Relaxed structures: Pm-3m RuAl(100) on C2/m Y2Si2O7(110)

12 cells of RuAl(100) on 4 of Y2Si2O7(110), with [013] along [001]; the film is strained by +1.8% and −2.4% in the plane and +0.5% along its normal. The learned potential PET-MAD placed the film on the substrate, for up to three pairs of terminations. DFT then relaxed up to 6 Å on each side of the interface, with the rest of the substrate held and the rest of the film rigid, and the same atoms of each slab alone.

The interface (48 Al, 112 O, 48 Ru, 32 Si and 32 Y atoms), relaxed in r2SCAN+rVV10:
272
Lattice="-9.4354 0 0 -3.3193 -11.2112 0 0 0 46.08" pbc="T T F"
O -8.428 -8.483 6.798
O -3.711 -8.483 6.798
O -9.128 -2.878 6.798
O -4.41 -2.878 6.798
O -9.917 -10.81 7.059
O -5.199 -10.81 7.059
O -10.616 -5.205 7.059
O -5.899 -5.205 7.059
Y -6.9 -7.087 7.41
Y -2.183 -7.087 7.41
Y -7.6 -1.481 7.41
Y -2.882 -1.481 7.41
Si -9.254 -9.509 7.742
Si -4.537 -9.509 7.742
Si -9.954 -3.903 7.742
Si -5.236 -3.903 7.742
O -10.387 -8.528 8.47
O -5.67 -8.528 8.47
O -6.369 -2.922 8.47
O -1.651 -2.922 8.47
O -8.302 -10.029 9
O -3.584 -10.029 9
O -9.001 -4.424 9
O -4.284 -4.424 9
O -7.595 -6.684 9.412
O -2.878 -6.684 9.412
O -8.294 -1.078 9.412
O -3.577 -1.078 9.412
Si -12.492 -11.098 10.119
Si -7.774 -11.098 10.119
Si -8.473 -5.492 10.119
Si -3.756 -5.492 10.119
Y -10.863 -8.12 10.613
Y -6.145 -8.12 10.613
Y -6.844 -2.514 10.613
Y -2.127 -2.514 10.613
O -9.713 -6.18 10.911
O -4.995 -6.18 10.911
O -5.694 -0.574 10.911
O -0.977 -0.574 10.911
O -11.575 -10.192 11.119
O -6.858 -10.192 11.119
O -7.557 -4.586 11.119
O -2.839 -4.586 11.119
O -9.415 -8.848 12.263
O -4.697 -8.848 12.263
O -7.291 -7.194 12.293
O -2.573 -7.194 12.293
O -10.114 -3.242 12.263
O -5.396 -3.242 12.263
O -7.99 -1.589 12.293
O -3.272 -1.589 12.293
Y -10.135 -10.925 12.691
Y -5.417 -10.925 12.691
Y -10.834 -5.319 12.691
Y -6.116 -5.319 12.691
Si -8.49 -7.849 13.164
Si -3.773 -7.849 13.164
Si -9.19 -2.243 13.164
Si -4.472 -2.243 13.164
O -9.415 -6.705 13.872
O -4.697 -6.705 13.872
O -5.396 -1.099 13.872
O -0.678 -1.099 13.872
O -7.776 -8.731 14.339
O -3.058 -8.731 14.339
O -8.475 -3.125 14.339
O -3.757 -3.125 14.339
O -10.855 -10.757 14.805
O -6.137 -10.757 14.805
O -6.836 -5.151 14.805
O -2.119 -5.151 14.805
Si -11.779 -9.613 15.513
Si -7.061 -9.613 15.513
Si -7.76 -4.008 15.513
Si -3.043 -4.008 15.513
Y -10.135 -6.537 15.986
Y -5.417 -6.537 15.986
Y -6.116 -0.932 15.986
Y -1.398 -0.932 15.986
O -8.261 -10.268 16.385
O -3.543 -10.268 16.385
O -10.855 -8.614 16.414
O -6.137 -8.614 16.414
O -8.96 -4.662 16.385
O -4.242 -4.662 16.385
O -6.836 -3.008 16.414
O -2.119 -3.008 16.414
O -8.715 -7.285 17.647
O -3.998 -7.285 17.647
O -9.415 -1.68 17.647
O -4.697 -1.68 17.647
O -6.591 -5.632 17.676
O -1.874 -5.632 17.676
O -7.291 -0.026 17.676
O -2.573 -0.026 17.676
Y -9.435 -9.362 18.075
Y -4.718 -9.362 18.075
Y -10.135 -3.756 18.075
Y -5.417 -3.756 18.075
Si -7.791 -6.286 18.547
Si -3.073 -6.286 18.547
Si -8.49 -0.68 18.547
Si -3.773 -0.68 18.547
O -8.016 -10.748 19.256
O -3.298 -10.748 19.256
O -8.715 -5.142 19.256
O -3.998 -5.142 19.256
O -7.077 -7.168 19.722
O -2.359 -7.168 19.722
O -7.776 -1.563 19.722
O -3.058 -1.563 19.722
O -10.155 -9.194 20.188
O -5.438 -9.194 20.188
O -6.137 -3.588 20.188
O -1.419 -3.588 20.188
Si -11.08 -8.05 20.897
Si -6.362 -8.05 20.897
Si -7.061 -2.445 20.897
Si -2.344 -2.445 20.897
Y -8.736 -10.58 21.37
Y -4.019 -10.58 21.37
Y -9.435 -4.975 21.37
Y -4.718 -4.975 21.37
O -7.562 -8.705 21.768
O -2.844 -8.705 21.768
O -10.155 -7.051 21.798
O -5.438 -7.051 21.798
O -8.261 -3.099 21.768
O -3.543 -3.099 21.768
O -6.137 -1.446 21.798
O -1.419 -1.446 21.798
O -8.026 -5.713 22.931
O -8.737 -0.071 22.913
O -3.281 -5.703 22.985
O -3.966 -0.105 23.046
O -5.166 -9.671 23.112
O -10.572 -4.06 23.072
O -5.883 -4.08 23.111
O -9.873 -9.725 23.172
Y -3.976 -7.789 23.447
Y -9.369 -2.162 23.438
Y -4.692 -2.194 23.448
Y -8.698 -7.8 23.489
Si -11.139 -10.402 23.939
Si -7.148 -4.732 23.892
Si -2.335 -4.747 23.909
Si -6.373 -10.327 23.969
O -8.043 -3.602 24.641
O -3.212 -3.59 24.649
O -12.025 -9.251 24.688
O -7.26 -9.174 24.702
O -7.304 -0.439 24.907
O -11.073 -5.758 25.006
O -6.616 -5.762 25.028
O -2.361 -0.002 25.177
O -4.664 -7.367 25.549
O -0.642 -1.996 25.534
O -5.126 -1.787 25.596
O -9.243 -7.552 25.652
Si -5.656 -6.258 26.231
Si -6.383 -0.914 26.178
Si -10.351 -6.53 26.251
Si -1.419 -0.769 26.259
Y -3.779 -3.15 26.746
Y -3.526 -8.841 26.752
Y -8.837 -3.401 26.771
Y -7.915 -8.941 26.865
O -4.886 -5.021 26.928
O -3.696 -10.984 26.961
O -9.203 -10.798 26.953
O -11.47 -7.346 27.059
O -7.23 -1.947 27.11
O -9.645 -5.418 27.216
O -6.671 -7.016 27.265
O -2.38 -1.522 27.342
Ru -8.28 -6.06 29.007
Ru -4.837 -4.288 29.038
Ru -7.052 -2.941 29.013
Ru -3.427 -10.676 29.12
Ru -11.614 -7.754 29.132
Ru -5.605 -7.291 29.066
Ru -1.534 -4.997 29.073
Ru -1.006 -2.081 29.12
Ru -3.395 -0.826 29.083
Ru -6.397 -0.002 29.066
Ru -6.047 -9.684 29.239
Ru -9.341 -8.71 29.326
Al -9.103 -3.982 30.38
Al -2.793 -3.202 30.406
Al -3.485 -5.974 30.474
Al -5.376 -2.037 30.492
Al -8.361 -1.218 30.505
Al -4.12 -8.726 30.622
Al -6.497 -5.068 30.574
Al -8.042 -10.56 30.728
Al -11.05 -9.77 30.685
Al -7.321 -7.763 30.689
Al -10.046 -6.699 30.704
Al -1.726 -0.326 30.778
Ru -5.323 -6.866 31.987
Ru -1.657 -4.888 32.017
Ru -4.54 -4.064 31.959
Ru -7.335 -3.077 31.969
Ru -0.79 -2.272 32.003
Ru -3.643 -1.25 32.031
Ru -6.146 -9.622 32.061
Ru -9.088 -8.712 32.089
Ru -2.436 -7.744 32.097
Ru -8.224 -5.877 32.093
Ru -6.554 -0.331 32.082
Ru -3.301 -10.611 32.157
Al -7.177 -7.768 33.55
Al -3.506 -5.881 33.526
Al -6.337 -4.973 33.537
Al -2.692 -3.106 33.55
Al -5.503 -2.197 33.538
Al -7.998 -10.596 33.555
Al -10.883 -9.655 33.589
Al -4.319 -8.69 33.565
Al -10.062 -6.807 33.581
Al -9.195 -4.034 33.558
Al -8.394 -1.283 33.555
Al -1.84 -0.329 33.576
Ru -3.296 -10.582 35.035
Ru -6.165 -9.648 35.035
Ru -9.033 -8.714 35.035
Ru -2.466 -7.779 35.035
Ru -5.335 -6.845 35.035
Ru -8.203 -5.911 35.035
Ru -1.636 -4.977 35.035
Ru -4.505 -4.042 35.035
Ru -7.373 -3.108 35.035
Ru -0.807 -2.174 35.035
Ru -3.675 -1.24 35.035
Ru -6.544 -0.305 35.035
Al -8.013 -10.583 36.49
Al -10.882 -9.649 36.49
Al -4.315 -8.714 36.49
Al -7.184 -7.78 36.49
Al -10.052 -6.846 36.49
Al -3.485 -5.911 36.49
Al -6.354 -4.977 36.49
Al -9.222 -4.043 36.49
Al -2.655 -3.109 36.49
Al -5.524 -2.174 36.49
Al -8.392 -1.24 36.49
Al -1.825 -0.306 36.49
Ru -3.296 -10.583 38.047
Ru -6.164 -9.649 38.047
Ru -9.033 -8.714 38.047
Ru -2.466 -7.78 38.047
Ru -5.334 -6.846 38.047
Ru -8.203 -5.912 38.047
Ru -1.636 -4.977 38.047
Ru -4.505 -4.043 38.047
Ru -7.373 -3.109 38.047
Ru -0.806 -2.174 38.047
Ru -3.675 -1.24 38.047
Ru -6.543 -0.306 38.047
Al -8.013 -10.579 39.323
Al -10.881 -9.645 39.323
Al -4.314 -8.711 39.323
Al -7.183 -7.777 39.323
Al -10.051 -6.842 39.323
Al -3.485 -5.908 39.323
Al -6.353 -4.974 39.323
Al -9.222 -4.039 39.323
Al -2.655 -3.105 39.323
Al -5.523 -2.171 39.323
Al -8.392 -1.237 39.323
Al -1.825 -0.302 39.323

The strained slab of Pm-3m RuAl(100) alone (48 Al and 48 Ru atoms), relaxed in r2SCAN+rVV10:
96
Lattice="-9.4354 0 0 -3.3193 -11.2112 0 0 0 24" pbc="T T F"
Ru -3.566 -11.001 6.91
Ru -5.876 -9.793 6.91
Ru -9.303 -9.132 6.91
Ru -11.614 -7.924 6.91
Ru -5.604 -7.263 6.91
Ru -7.915 -6.056 6.91
Ru -1.906 -5.395 6.91
Ru -4.217 -4.188 6.91
Ru -7.644 -3.527 6.91
Ru -9.954 -2.319 6.91
Ru -3.944 -1.658 6.91
Ru -6.256 -0.45 6.91
Al -7.889 -10.81 8.408
Al -10.989 -9.983 8.408
Al -4.19 -8.941 8.408
Al -7.29 -8.115 8.408
Al -9.928 -7.073 8.408
Al -3.592 -6.246 8.408
Al -6.229 -5.204 8.408
Al -9.329 -4.378 8.408
Al -2.531 -3.336 8.408
Al -5.631 -2.509 8.408
Al -8.268 -1.467 8.408
Al -1.933 -0.641 8.408
Ru -3.328 -10.887 9.832
Ru -6.114 -9.906 9.832
Ru -9.065 -9.019 9.832
Ru -2.416 -8.037 9.832
Ru -5.366 -7.15 9.832
Ru -8.153 -6.169 9.832
Ru -1.668 -5.282 9.832
Ru -4.455 -4.3 9.832
Ru -7.405 -3.413 9.832
Ru -0.756 -2.432 9.832
Ru -3.707 -1.545 9.832
Ru -6.493 -0.563 9.832
Al -7.982 -10.857 11.337
Al -10.896 -9.937 11.337
Al -4.284 -8.988 11.337
Al -7.197 -8.068 11.337
Al -10.021 -7.12 11.337
Al -3.499 -6.2 11.337
Al -6.322 -5.251 11.337
Al -9.236 -4.331 11.337
Al -2.624 -3.382 11.337
Al -5.538 -2.463 11.337
Al -8.361 -1.514 11.337
Al -1.839 -0.594 11.337
Ru -3.287 -10.864 12.805
Ru -6.155 -9.93 12.805
Ru -9.024 -8.995 12.805
Ru -2.457 -8.061 12.805
Ru -5.326 -7.127 12.805
Ru -8.194 -6.192 12.805
Ru -1.627 -5.258 12.805
Ru -4.496 -4.324 12.805
Ru -7.364 -3.39 12.805
Ru -0.797 -2.455 12.805
Ru -3.666 -1.521 12.805
Ru -6.534 -0.587 12.805
Al -8.004 -10.864 14.261
Al -10.873 -9.93 14.261
Al -4.306 -8.996 14.261
Al -7.174 -8.061 14.261
Al -10.043 -7.127 14.261
Al -3.476 -6.193 14.261
Al -6.344 -5.259 14.261
Al -9.213 -4.324 14.261
Al -2.646 -3.39 14.261
Al -5.515 -2.456 14.261
Al -8.383 -1.522 14.261
Al -1.816 -0.587 14.261
Ru -3.287 -10.864 15.817
Ru -6.155 -9.93 15.817
Ru -9.024 -8.996 15.817
Ru -2.457 -8.062 15.817
Ru -5.325 -7.127 15.817
Ru -8.194 -6.193 15.817
Ru -1.627 -5.259 15.817
Ru -4.495 -4.324 15.817
Ru -7.364 -3.39 15.817
Ru -0.797 -2.456 15.817
Ru -3.666 -1.522 15.817
Ru -6.534 -0.587 15.817
Al -8.003 -10.861 17.093
Al -10.872 -9.927 17.093
Al -4.305 -8.992 17.093
Al -7.174 -8.058 17.093
Al -10.042 -7.124 17.093
Al -3.475 -6.189 17.093
Al -6.344 -5.255 17.093
Al -9.212 -4.321 17.093
Al -2.645 -3.387 17.093
Al -5.514 -2.452 17.093
Al -8.383 -1.518 17.093
Al -1.816 -0.584 17.093

The interface (48 Al, 112 O, 48 Ru, 32 Si and 32 Y atoms), relaxed in r2SCAN+rVV10:
272
Lattice="-9.4354 0 0 -3.3193 -11.2112 0 0 0 46.08" pbc="T T F"
O -8.428 -8.483 6.742
O -3.711 -8.483 6.742
O -9.128 -2.878 6.742
O -4.41 -2.878 6.742
O -9.917 -10.81 7.003
O -5.199 -10.81 7.003
O -10.616 -5.205 7.003
O -5.899 -5.205 7.003
Y -6.9 -7.087 7.353
Y -2.183 -7.087 7.353
Y -7.6 -1.481 7.353
Y -2.882 -1.481 7.353
Si -9.254 -9.509 7.686
Si -4.537 -9.509 7.686
Si -9.954 -3.903 7.686
Si -5.236 -3.903 7.686
O -10.387 -8.528 8.413
O -5.67 -8.528 8.413
O -6.369 -2.922 8.413
O -1.651 -2.922 8.413
O -8.302 -10.029 8.943
O -3.584 -10.029 8.943
O -9.001 -4.424 8.943
O -4.284 -4.424 8.943
O -7.595 -6.684 9.355
O -2.878 -6.684 9.355
O -8.294 -1.078 9.355
O -3.577 -1.078 9.355
Si -12.492 -11.098 10.062
Si -7.774 -11.098 10.062
Si -8.473 -5.492 10.062
Si -3.756 -5.492 10.062
Y -10.863 -8.12 10.556
Y -6.145 -8.12 10.556
Y -6.844 -2.514 10.556
Y -2.127 -2.514 10.556
O -9.713 -6.18 10.854
O -4.995 -6.18 10.854
O -5.694 -0.574 10.854
O -0.977 -0.574 10.854
O -11.575 -10.192 11.062
O -6.858 -10.192 11.062
O -7.557 -4.586 11.062
O -2.839 -4.586 11.062
O -9.415 -8.848 12.206
O -4.697 -8.848 12.206
O -7.291 -7.194 12.236
O -2.573 -7.194 12.236
O -10.114 -3.242 12.206
O -5.396 -3.242 12.206
O -7.99 -1.589 12.236
O -3.272 -1.589 12.236
Y -10.135 -10.925 12.634
Y -5.417 -10.925 12.634
Y -10.834 -5.319 12.634
Y -6.116 -5.319 12.634
Si -8.49 -7.849 13.107
Si -3.773 -7.849 13.107
Si -9.19 -2.243 13.107
Si -4.472 -2.243 13.107
O -9.415 -6.705 13.816
O -4.697 -6.705 13.816
O -5.396 -1.099 13.816
O -0.678 -1.099 13.816
O -7.776 -8.731 14.282
O -3.058 -8.731 14.282
O -8.475 -3.125 14.282
O -3.757 -3.125 14.282
O -10.855 -10.757 14.748
O -6.137 -10.757 14.748
O -6.836 -5.151 14.748
O -2.119 -5.151 14.748
Si -11.779 -9.613 15.457
Si -7.061 -9.613 15.457
Si -7.76 -4.008 15.457
Si -3.043 -4.008 15.457
Y -10.135 -6.537 15.929
Y -5.417 -6.537 15.929
Y -6.116 -0.932 15.929
Y -1.398 -0.932 15.929
O -8.261 -10.268 16.328
O -3.543 -10.268 16.328
O -8.96 -4.662 16.328
O -4.242 -4.662 16.328
O -10.855 -8.614 16.358
O -6.137 -8.614 16.358
O -6.836 -3.008 16.358
O -2.119 -3.008 16.358
O -8.715 -7.285 17.59
O -3.998 -7.285 17.59
O -6.591 -5.632 17.619
O -1.874 -5.632 17.619
O -9.415 -1.68 17.59
O -4.697 -1.68 17.59
O -7.291 -0.026 17.619
O -2.573 -0.026 17.619
Y -9.435 -9.362 18.018
Y -4.718 -9.362 18.018
Y -10.135 -3.756 18.018
Y -5.417 -3.756 18.018
Si -7.791 -6.286 18.491
Si -3.073 -6.286 18.491
Si -8.49 -0.68 18.491
Si -3.773 -0.68 18.491
O -8.016 -10.748 19.199
O -3.298 -10.748 19.199
O -8.715 -5.142 19.199
O -3.998 -5.142 19.199
O -7.077 -7.168 19.665
O -2.359 -7.168 19.665
O -7.776 -1.563 19.665
O -3.058 -1.563 19.665
O -10.155 -9.194 20.132
O -5.438 -9.194 20.132
O -6.137 -3.588 20.132
O -1.419 -3.588 20.132
Si -11.08 -8.05 20.84
Si -6.362 -8.05 20.84
Si -7.061 -2.445 20.84
Si -2.344 -2.445 20.84
Y -8.736 -10.58 21.313
Y -4.019 -10.58 21.313
Y -9.435 -4.975 21.313
Y -4.718 -4.975 21.313
O -7.562 -8.705 21.711
O -2.844 -8.705 21.711
O -10.155 -7.051 21.741
O -5.438 -7.051 21.741
O -8.261 -3.099 21.711
O -3.543 -3.099 21.711
O -6.137 -1.446 21.741
O -1.419 -1.446 21.741
O -3.928 -0.123 22.665
O -3.234 -5.686 22.798
O -5.134 -9.676 23.036
O -8.028 -5.701 23.032
O -8.757 -0.077 22.991
O -10.578 -4.052 23.078
O -9.859 -9.789 23.171
O -5.823 -4.124 23.152
Y -3.929 -7.763 23.32
Y -4.625 -2.164 23.333
Y -8.751 -7.823 23.448
Y -9.459 -2.156 23.474
Si -6.358 -10.475 23.721
Si -2.311 -4.865 23.867
Si -11.152 -10.371 23.978
Si -7.112 -4.712 23.961
O -7.261 -9.413 24.567
O -11.95 -9.118 24.646
O -7.935 -3.458 24.615
O -2.475 -0.571 24.567
O -10.998 -6.096 24.688
O -3.203 -3.799 24.752
O -6.598 -5.676 25.222
O -7.382 -0.252 25.156
O -4.256 -6.957 25.288
O -5.082 -1.532 25.376
O -9.076 -7.559 25.676
O -0.592 -1.777 25.747
Si -1.735 -0.634 26.048
Si -10.185 -6.408 26.097
Si -5.474 -6.364 26.174
Si -6.259 -0.78 26.21
O -4.567 -10.366 26.371
Y -3.452 -8.574 26.628
O -9.555 -5.04 26.611
Y -4.102 -3.115 26.648
Y -7.696 -9.026 26.688
Y -8.663 -3.165 26.766
O -5.886 -7.751 26.96
O -9.097 -10.737 27.12
O -2.859 -1.115 27.139
O -11.234 -7.041 27.169
O -4.886 -5.262 27.214
O -6.713 -2.036 27.182
Al -11.199 -6.87 29.042
Al -2.987 -0.477 28.995
Al -9.265 -10.609 29.061
Al -5.573 -8.574 29.135
Al -4.733 -5.752 29.094
Al -6.649 -2.163 29.129
Al -12.056 -9.74 29.344
Al -7.569 -5.048 29.323
Al -10.551 -4.035 29.299
Al -9.622 -1.17 29.31
Al -8.419 -7.673 29.358
Al -3.816 -3.126 29.51
Ru -7.349 -9.676 30.232
Ru -3.682 -7.746 30.29
Ru -8.582 -3.103 30.321
Ru -4.57 -10.569 30.493
Ru -10.234 -8.725 30.525
Ru -4.87 -1.208 30.485
Ru -7.699 -0.334 30.535
Ru -6.515 -6.812 30.582
Ru -9.47 -5.896 30.583
Ru -2.847 -5.039 30.558
Ru -5.743 -4.031 30.588
Ru -1.985 -2.147 30.656
Al -9.183 -10.561 32.019
Al -12.115 -9.639 32.042
Al -5.526 -8.71 32.005
Al -6.733 -2.171 32.05
Al -3.064 -0.268 32.042
Al -8.377 -7.801 32.06
Al -11.288 -6.889 32.051
Al -4.679 -5.921 32.07
Al -7.596 -4.96 32.087
Al -10.419 -4.03 32.088
Al -3.874 -3.106 32.13
Al -9.563 -1.214 32.08
Ru -4.515 -10.571 33.536
Ru -7.367 -9.64 33.523
Ru -10.242 -8.719 33.542
Ru -3.684 -7.785 33.529
Ru -8.578 -3.096 33.534
Ru -4.89 -1.222 33.547
Ru -7.736 -0.289 33.544
Ru -6.538 -6.849 33.551
Ru -9.422 -5.919 33.556
Ru -2.84 -4.984 33.554
Ru -5.725 -4.044 33.563
Ru -2.01 -2.155 33.566
Al -9.223 -10.578 35.012
Al -12.091 -9.644 35.012
Al -5.524 -8.71 35.012
Al -8.393 -7.775 35.012
Al -11.262 -6.841 35.012
Al -4.695 -5.907 35.012
Al -7.563 -4.973 35.012
Al -10.432 -4.038 35.012
Al -3.865 -3.104 35.012
Al -6.733 -2.17 35.012
Al -9.602 -1.236 35.012
Al -3.035 -0.301 35.012
Ru -4.504 -10.577 36.508
Ru -7.372 -9.643 36.508
Ru -10.241 -8.709 36.508
Ru -3.674 -7.774 36.508
Ru -6.543 -6.84 36.508
Ru -9.411 -5.906 36.508
Ru -2.844 -4.971 36.508
Ru -5.713 -4.037 36.508
Ru -8.581 -3.103 36.508
Ru -2.014 -2.169 36.508
Ru -4.883 -1.234 36.508
Ru -7.751 -0.3 36.508
Al -9.221 -10.578 37.982
Al -12.089 -9.643 37.982
Al -5.522 -8.709 37.982
Al -8.391 -7.775 37.982
Al -11.259 -6.84 37.982
Al -4.693 -5.906 37.982
Al -7.561 -4.972 37.982
Al -10.43 -4.038 37.982
Al -3.863 -3.103 37.982
Al -6.731 -2.169 37.982
Al -9.6 -1.235 37.982
Al -3.033 -0.3 37.982
Ru -4.502 -10.576 39.385
Ru -7.371 -9.642 39.385
Ru -10.239 -8.708 39.385
Ru -3.672 -7.774 39.385
Ru -6.541 -6.839 39.385
Ru -9.409 -5.905 39.385
Ru -2.843 -4.971 39.385
Ru -5.711 -4.037 39.385
Ru -8.58 -3.102 39.385
Ru -2.013 -2.168 39.385
Ru -4.881 -1.234 39.385
Ru -7.75 -0.299 39.385

The strained slab of Pm-3m RuAl(100) alone (48 Al and 48 Ru atoms), relaxed in r2SCAN+rVV10:
96
Lattice="-9.4354 0 0 -3.3193 -11.2112 0 0 0 24" pbc="T T F"
Al -9.198 -10.6 6.945
Al -12.067 -9.665 6.945
Al -5.5 -8.731 6.945
Al -8.368 -7.797 6.945
Al -11.237 -6.863 6.945
Al -4.67 -5.928 6.945
Al -7.539 -4.994 6.945
Al -10.407 -4.06 6.945
Al -3.84 -3.126 6.945
Al -6.709 -2.191 6.945
Al -9.577 -1.257 6.945
Al -3.01 -0.323 6.945
Ru -4.481 -10.6 8.186
Ru -7.349 -9.665 8.186
Ru -10.218 -8.731 8.186
Ru -3.651 -7.797 8.186
Ru -6.519 -6.863 8.186
Ru -9.388 -5.928 8.186
Ru -2.821 -4.994 8.186
Ru -5.689 -4.06 8.186
Ru -8.558 -3.126 8.186
Ru -1.991 -2.191 8.186
Ru -4.86 -1.257 8.186
Ru -7.728 -0.323 8.186
Al -9.198 -10.6 9.746
Al -12.067 -9.665 9.746
Al -5.5 -8.731 9.746
Al -8.368 -7.797 9.746
Al -11.237 -6.863 9.746
Al -4.67 -5.928 9.746
Al -7.539 -4.994 9.746
Al -10.407 -4.06 9.746
Al -3.84 -3.126 9.746
Al -6.709 -2.191 9.746
Al -9.577 -1.257 9.746
Al -3.01 -0.323 9.746
Ru -4.481 -10.6 11.229
Ru -7.349 -9.665 11.229
Ru -10.218 -8.731 11.229
Ru -3.651 -7.797 11.229
Ru -6.519 -6.863 11.229
Ru -9.388 -5.928 11.229
Ru -2.821 -4.994 11.229
Ru -5.689 -4.06 11.229
Ru -8.558 -3.126 11.229
Ru -1.991 -2.191 11.229
Ru -4.86 -1.257 11.229
Ru -7.728 -0.323 11.229
Al -9.198 -10.6 12.697
Al -12.067 -9.666 12.697
Al -5.5 -8.731 12.697
Al -8.369 -7.797 12.697
Al -11.237 -6.863 12.697
Al -4.67 -5.929 12.697
Al -7.539 -4.994 12.697
Al -10.407 -4.06 12.697
Al -3.84 -3.126 12.697
Al -6.709 -2.192 12.697
Al -9.578 -1.257 12.697
Al -3.011 -0.323 12.697
Ru -4.479 -10.599 14.193
Ru -7.348 -9.665 14.193
Ru -10.216 -8.73 14.193
Ru -3.65 -7.796 14.193
Ru -6.518 -6.862 14.193
Ru -9.387 -5.928 14.193
Ru -2.82 -4.993 14.193
Ru -5.688 -4.059 14.193
Ru -8.557 -3.125 14.193
Ru -1.99 -2.19 14.193
Ru -4.858 -1.256 14.193
Ru -7.727 -0.322 14.193
Al -9.196 -10.599 15.668
Al -12.065 -9.665 15.668
Al -5.498 -8.731 15.668
Al -8.366 -7.796 15.668
Al -11.235 -6.862 15.668
Al -4.668 -5.928 15.668
Al -7.537 -4.994 15.668
Al -10.405 -4.059 15.668
Al -3.838 -3.125 15.668
Al -6.707 -2.191 15.668
Al -9.575 -1.256 15.668
Al -3.008 -0.322 15.668
Ru -4.478 -10.598 17.07
Ru -7.346 -9.664 17.07
Ru -10.215 -8.73 17.07
Ru -3.648 -7.795 17.07
Ru -6.516 -6.861 17.07
Ru -9.385 -5.927 17.07
Ru -2.818 -4.992 17.07
Ru -5.687 -4.058 17.07
Ru -8.555 -3.124 17.07
Ru -1.988 -2.19 17.07
Ru -4.857 -1.255 17.07
Ru -7.725 -0.321 17.07
